Relaxed structures from a DFT study of the intrinsic stacking fault on (111) in a random fcc Al0.917Si0.083 alloy

They can include metastable forms and reference structures, such as a clean host or a free molecule. Learned potentials proposed many of the starting structures, and made any amorphous part.

The alloy (Al66Si6), relaxed in r2SCAN:
72
Lattice="8.4382 -4.8718 0 0 9.7436 0 -1.4064 0.812 13.8701" pbc="T T T"
Al 4.226 -0.822 1.139
Al 7.036 -0.819 1.137
Al 0.003 1.609 1.144
Al 2.819 1.629 1.138
Al 5.639 1.637 1.148
Si 7.092 4.029 1.101
Al 1.42 4.057 1.134
Al 0.015 6.496 1.12
Al 2.82 6.487 1.131
Al 1.411 8.917 1.124
Al 4.278 4.062 1.173
Al 5.655 6.437 1.18
Al 7.009 2.482 3.435
Al -0.053 9.741 3.434
Al 7.02 -2.446 3.472
Al 2.794 0.013 3.453
Al 5.617 0.01 3.46
Al 1.405 2.448 3.47
Al 4.213 2.457 3.477
Al -0.011 4.881 3.452
Al 2.804 4.874 3.463
Al 1.389 7.317 3.454
Al 4.211 7.307 3.461
Si 5.574 4.878 3.562
Al 1.391 0.821 5.749
Al 7.025 0.829 5.747
Al 5.62 -1.621 5.767
Al 4.203 0.832 5.76
Al 0.007 3.258 5.76
Si 2.803 3.265 5.758
Al 5.619 3.258 5.779
Al 1.401 5.681 5.754
Al 4.213 5.668 5.761
Al 7.022 5.676 5.776
Al -0.02 8.131 5.764
Al 2.802 8.118 5.756
Al 4.216 -0.811 8.062
Al 7.04 -0.801 8.067
Al -0.002 1.629 8.064
Al 2.808 1.636 8.052
Al 5.626 1.64 8.063
Al 1.408 4.066 8.055
Al 4.225 4.058 8.059
Si 7.028 4.065 8.077
Al -0.012 6.506 8.062
Al 2.805 6.49 8.066
Al 5.631 6.481 8.063
Al 1.381 8.932 8.063
Al 7.037 2.433 10.35
Si 0.016 4.876 10.315
Al 7.044 -2.431 10.361
Al 2.811 0.001 10.354
Al 5.641 -0.001 10.359
Al 4.22 2.437 10.363
Al 1.405 2.451 10.358
Al 2.804 4.869 10.367
Al 5.634 4.864 10.353
Al 1.395 7.297 10.367
Al 4.221 7.301 10.366
Al -0.005 9.736 10.355
Si -0.005 8.094 12.625
Al 5.638 -1.634 12.686
Al 1.403 0.793 12.672
Al 4.227 0.807 12.678
Al 7.058 0.811 12.657
Al 2.821 3.249 12.686
Al 5.652 3.247 12.681
Al 0.01 3.26 12.66
Al 1.404 5.687 12.678
Al 4.239 5.673 12.692
Al 7.046 5.659 12.686
Al 2.806 8.109 12.688

The alloy (Al66Si6), relaxed in r2SCAN:
72
Lattice="8.4382 -4.8718 0 0 9.7436 0 0 -1.6239 13.8739" pbc="T T T"
Al 7.034 -4.062 1.118
Al 2.779 -1.619 1.081
Al 5.629 -1.613 1.119
Al 1.41 0.812 1.103
Al 4.224 0.82 1.126
Al 7.051 0.862 1.144
Al 0.006 3.263 1.115
Al 2.817 3.259 1.12
Al 1.391 5.731 1.086
Al 4.213 5.691 1.107
Si 0.022 8.166 1.084
Al 5.662 3.248 1.153
Al 8.403 -4.921 3.421
Al 4.195 -2.431 3.442
Al 7.02 -2.439 3.448
Al 8.415 0.016 3.449
Al 1.391 2.43 3.448
Al 2.79 4.877 3.445
Al 1.343 7.311 3.415
Al 2.801 -0.003 3.453
Al 5.6 0.01 3.477
Al 4.209 2.421 3.47
Si 6.966 2.406 3.519
Al 5.611 4.855 3.456
Al 7.031 -4.068 5.774
Al 2.805 -1.616 5.761
Al 5.612 -1.617 5.768
Al 8.432 -1.627 5.767
Al 1.412 0.807 5.759
Si 4.211 0.821 5.826
Al 7.017 0.811 5.778
Al 2.804 3.238 5.768
Al 5.612 3.229 5.774
Al 8.426 3.235 5.76
Al 1.387 5.688 5.777
Al 4.208 5.68 5.763
Al 5.625 -3.252 8.065
Al 1.407 -0.817 8.064
Al 4.22 -0.806 8.064
Al 7.042 -0.803 8.07
Al 0.011 1.623 8.072
Al 2.813 1.628 8.072
Al 5.635 1.617 8.067
Al 7.042 4.038 8.066
Al 1.398 4.063 8.071
Al 4.214 4.053 8.068
Si 0.001 6.494 8.052
Al 2.796 6.495 8.064
Al 4.224 -2.436 10.366
Al 7.059 -2.436 10.373
Al 0.021 0.001 10.372
Al 2.817 0.015 10.369
Al 5.643 0.004 10.381
Si 1.425 2.449 10.368
Al 4.22 2.432 10.376
Al 7.057 2.427 10.363
Al 0.017 4.876 10.357
Al 2.802 4.861 10.37
Al 5.632 4.865 10.37
Al 1.407 7.297 10.357
Si 1.43 5.645 12.596
Al 7.053 -4.062 12.668
Al 2.82 -1.632 12.653
Al 5.646 -1.616 12.682
Al 1.419 0.82 12.662
Al 4.236 0.817 12.679
Al 7.078 0.818 12.693
Al 2.821 3.248 12.663
Al 5.647 3.239 12.671
Al 0.022 3.261 12.656
Al 4.225 5.682 12.669
Al 0.032 8.087 12.681

The alloy (Al66Si6), relaxed in r2SCAN:
72
Lattice="8.4382 -4.8718 0 0 9.7436 0 1.4064 0.812 13.8777" pbc="T T T"
Al 5.629 -1.623 1.1
Al 8.448 -1.614 1.105
Al 1.411 0.807 1.091
Al 4.227 0.815 1.116
Al 7.044 0.828 1.103
Si 8.444 3.243 1.085
Al 2.82 3.255 1.111
Al 5.641 3.252 1.112
Al 1.405 5.71 1.083
Al 4.219 5.679 1.104
Al 7.046 5.674 1.105
Al 2.791 8.114 1.09
Si 7.09 4.077 3.319
Al 8.442 -3.256 3.419
Al 4.218 -0.81 3.421
Al 7.034 -0.801 3.425
Al 2.819 1.632 3.432
Al 8.432 1.66 3.406
Al 1.412 4.072 3.417
Al 2.809 6.504 3.421
Al 5.634 6.483 3.42
Al 1.391 8.934 3.414
Al 5.648 1.678 3.456
Al 4.266 4.062 3.456
Al 8.388 3.255 5.73
Al 7.003 5.632 5.725
Al 5.615 -1.631 5.758
Al 8.427 -1.627 5.762
Al 1.386 0.788 5.772
Al 4.201 0.814 5.769
Al 7.014 0.831 5.757
Al 2.808 3.244 5.762
Si 5.574 3.235 5.845
Al 1.393 5.688 5.753
Al 4.214 5.669 5.76
Al 2.783 8.12 5.775
Al 8.434 -3.262 8.071
Al 4.194 -0.821 8.079
Al 7.024 -0.813 8.079
Al 2.796 1.615 8.093
Al 5.616 1.625 8.075
Al 8.446 1.645 8.073
Al 1.404 4.065 8.08
Al 4.204 4.064 8.09
Al 7.042 4.058 8.072
Al 2.799 6.5 8.086
Al 5.617 6.488 8.076
Si 1.401 8.934 8.096
Al 7.031 -2.441 10.375
Al 2.805 -0.018 10.378
Al 5.619 -0.005 10.376
Al 8.455 0.004 10.373
Al 1.415 2.44 10.382
Al 4.21 2.444 10.378
Al 7.038 2.439 10.382
Si 2.813 4.894 10.371
Al 5.616 4.871 10.378
Al 8.454 4.862 10.372
Al 1.415 7.312 10.371
Al 4.203 7.298 10.387
Al 5.623 -1.632 12.682
Al 8.453 -1.626 12.681
Al 1.428 0.775 12.69
Al 4.214 0.793 12.677
Al 7.044 0.815 12.683
Al 5.635 3.248 12.686
Al 2.82 3.256 12.673
Al 8.481 3.251 12.691
Al 1.428 5.694 12.667
Al 4.222 5.682 12.679
Al 7.049 5.675 12.68
Si 2.828 8.088 12.661

The alloy (Al66Si6), relaxed in r2SCAN:
72
Lattice="8.4382 -4.8718 0 0 9.7436 0 -1.4064 0.812 13.8681" pbc="T T T"
Al 5.624 -1.623 1.117
Al 1.395 0.798 1.122
Al 4.215 0.814 1.118
Al 7.042 0.832 1.119
Al 0.002 3.251 1.118
Al 2.811 3.252 1.116
Al 5.644 3.253 1.126
Al 1.395 5.714 1.102
Al 4.216 5.686 1.117
Al 7.039 5.661 1.13
Si -0.011 8.129 1.147
Al 2.776 8.114 1.097
Al 4.207 -0.808 3.406
Al 7.03 -0.806 3.421
Al -0.011 1.61 3.425
Al 2.813 1.632 3.424
Al 5.632 1.643 3.425
Al 1.401 4.069 3.406
Al 4.222 4.067 3.416
Si 7.021 4.057 3.387
Al -0.012 6.524 3.414
Al 2.797 6.509 3.413
Al 5.623 6.492 3.415
Al 1.37 8.932 3.41
Al 4.213 -2.433 5.731
Al 7.036 -2.436 5.739
Al 2.818 0.023 5.729
Al 5.62 0.019 5.739
Al 1.426 2.441 5.738
Si 4.249 2.456 5.68
Al 7.021 2.456 5.742
Al 0 4.874 5.737
Al 2.819 4.861 5.734
Al 5.632 4.856 5.722
Al 1.395 7.316 5.739
Al -0.024 9.735 5.737
Al 2.827 1.63 8.046
Al 4.236 4.049 8.047
Al 4.218 -0.809 8.064
Al 7.05 -0.808 8.087
Al -0.008 1.611 8.072
Al 5.635 1.637 8.06
Al 1.4 4.062 8.081
Si 7.008 4.057 8.066
Al -0.008 6.496 8.08
Al 2.806 6.494 8.071
Al 5.634 6.479 8.06
Al 1.378 8.93 8.065
Al 7.041 -2.441 10.393
Al 2.811 0.001 10.376
Al 5.644 -0.005 10.383
Al 1.408 2.444 10.381
Al 4.229 2.436 10.383
Al 7.042 2.429 10.371
Si 0.005 4.871 10.447
Al 2.804 4.867 10.384
Al 5.637 4.859 10.374
Al 1.39 7.298 10.394
Al 4.22 7.303 10.384
Al -0.007 9.727 10.379
Al 5.635 -1.632 12.691
Al 1.398 0.795 12.671
Al 4.229 0.814 12.679
Al 7.048 0.821 12.674
Al 0.002 3.247 12.679
Al 2.819 3.243 12.689
Al 5.667 3.252 12.693
Al 7.048 5.641 12.698
Al 1.406 5.682 12.685
Al 4.234 5.672 12.681
Si 0.004 8.097 12.656
Al 2.808 8.115 12.681

The alloy (Al66Si6), relaxed in r2SCAN:
72
Lattice="8.4382 -4.8718 0 0 9.7436 0 0 -1.6239 13.8737" pbc="T T T"
Al 7.045 -4.098 1.137
Al 2.791 -1.632 1.108
Al 5.628 -1.628 1.12
Al 1.399 0.793 1.117
Al 4.22 0.813 1.119
Al 7.042 0.826 1.12
Al 0.003 3.242 1.12
Al 2.815 3.245 1.12
Al 5.654 3.251 1.137
Al 1.402 5.697 1.114
Al 4.221 5.678 1.121
Si 0.01 8.104 1.081
Al 5.62 -3.255 3.424
Al 8.424 -3.268 3.433
Al 1.359 -0.818 3.411
Al 4.204 -0.807 3.417
Al 7.026 -0.804 3.427
Al 2.81 1.625 3.428
Al 5.621 1.643 3.43
Al 8.419 1.661 3.408
Si 6.999 4.05 3.444
Al 1.399 4.062 3.419
Al 4.216 4.057 3.426
Al 2.795 6.502 3.425
Al 8.432 -4.88 5.734
Al 4.213 -2.437 5.725
Al 7.03 -2.434 5.728
Al 2.803 0.011 5.715
Al 5.608 0.018 5.722
Al 8.432 0.008 5.716
Al 1.416 2.441 5.733
Al 7.02 2.448 5.729
Si 4.215 2.451 5.676
Al 2.818 4.863 5.724
Al 5.628 4.86 5.711
Al 1.388 7.314 5.726
Al 7.049 -4.078 8.047
Al 2.79 -1.622 8.041
Al 5.623 -1.621 8.041
Al 1.403 0.816 8.049
Al 4.213 0.834 8.026
Al 7.033 0.834 8.036
Al 2.817 3.243 8.044
Al 5.63 3.247 8.021
Al 1.399 5.694 8.044
Al 4.22 5.681 8.042
Si 0.004 8.105 8.033
Al 0.009 3.251 8.064
Al 4.22 -2.437 10.378
Al 7.058 -2.433 10.376
Al 0.022 0.005 10.366
Al 2.807 0.019 10.368
Al 5.627 0.004 10.374
Al 4.212 2.437 10.372
Al 7.051 2.44 10.357
Si 1.424 2.476 10.424
Al 0.022 4.871 10.39
Al 2.804 4.864 10.392
Al 5.635 4.865 10.373
Al 1.404 7.299 10.371
Al 7.046 -4.073 12.703
Al 2.806 -1.646 12.69
Al 5.63 -1.624 12.692
Al 1.411 0.812 12.681
Al 4.226 0.809 12.704
Al 7.056 0.816 12.697
Al 5.645 3.235 12.696
Al 0.015 3.257 12.695
Al 2.818 3.25 12.693
Si 1.41 5.67 12.734
Al 4.218 5.675 12.691
Al 0.016 8.089 12.69

The alloy (Al66Si6), relaxed in r2SCAN:
72
Lattice="8.4382 -4.8718 0 0 9.7436 0 1.4064 0.812 13.8757" pbc="T T T"
Al 5.627 -1.625 1.127
Al 8.44 -1.626 1.117
Al 1.402 0.806 1.138
Al 4.223 0.817 1.127
Al 7.039 0.828 1.133
Al 2.812 3.246 1.126
Al 5.645 3.253 1.143
Al 1.395 5.703 1.113
Al 4.216 5.679 1.137
Al 7.036 5.662 1.144
Al 2.791 8.118 1.118
Si 8.426 3.257 1.161
Al 8.428 -3.263 3.435
Al 4.207 -0.805 3.425
Al 7.03 -0.806 3.425
Al 2.814 1.63 3.437
Al 5.624 1.644 3.441
Al 8.422 1.655 3.421
Si 7.006 4.047 3.441
Al 1.403 4.063 3.421
Al 4.218 4.055 3.432
Al 2.794 6.503 3.43
Al 5.622 6.484 3.43
Al 1.367 8.93 3.424
Al 7.031 -2.442 5.735
Al 2.808 0.011 5.729
Al 5.618 0.02 5.734
Al 8.44 0.006 5.726
Al 1.418 2.435 5.733
Al 7.028 2.449 5.733
Si 4.23 2.455 5.744
Al 2.813 4.866 5.731
Al 5.624 4.852 5.723
Al 8.426 4.857 5.733
Al 1.388 7.318 5.741
Al 4.212 7.309 5.736
Al 5.625 -1.622 8.036
Al 8.441 -1.624 8.037
Al 1.403 0.802 8.023
Al 4.222 0.817 8.029
Al 7.043 0.832 8.023
Al 2.821 3.243 8.025
Al 5.639 3.243 8.028
Si 8.449 3.258 8.004
Al 1.403 5.69 8.038
Al 4.218 5.677 8.03
Al 7.034 5.668 8.032
Al 2.798 8.12 8.04
Al 5.637 1.625 10.349
Al 8.46 1.623 10.338
Si 1.416 4.036 10.291
Al 7.048 4.049 10.335
Al 8.45 -3.244 10.352
Al 4.215 -0.819 10.362
Al 7.06 -0.81 10.351
Al 2.808 1.628 10.354
Al 4.206 4.056 10.35
Al 2.805 6.487 10.365
Al 5.624 6.492 10.353
Al 1.41 8.923 10.356
Al 5.615 -1.631 12.684
Al 8.451 -1.627 12.681
Al 1.423 0.782 12.703
Al 4.216 0.794 12.689
Al 7.046 0.811 12.679
Al 2.805 3.247 12.667
Al 5.637 3.247 12.687
Al 8.479 3.254 12.695
Al 1.417 5.692 12.666
Al 4.21 5.694 12.685
Al 7.042 5.674 12.687
Si 2.805 8.134 12.736
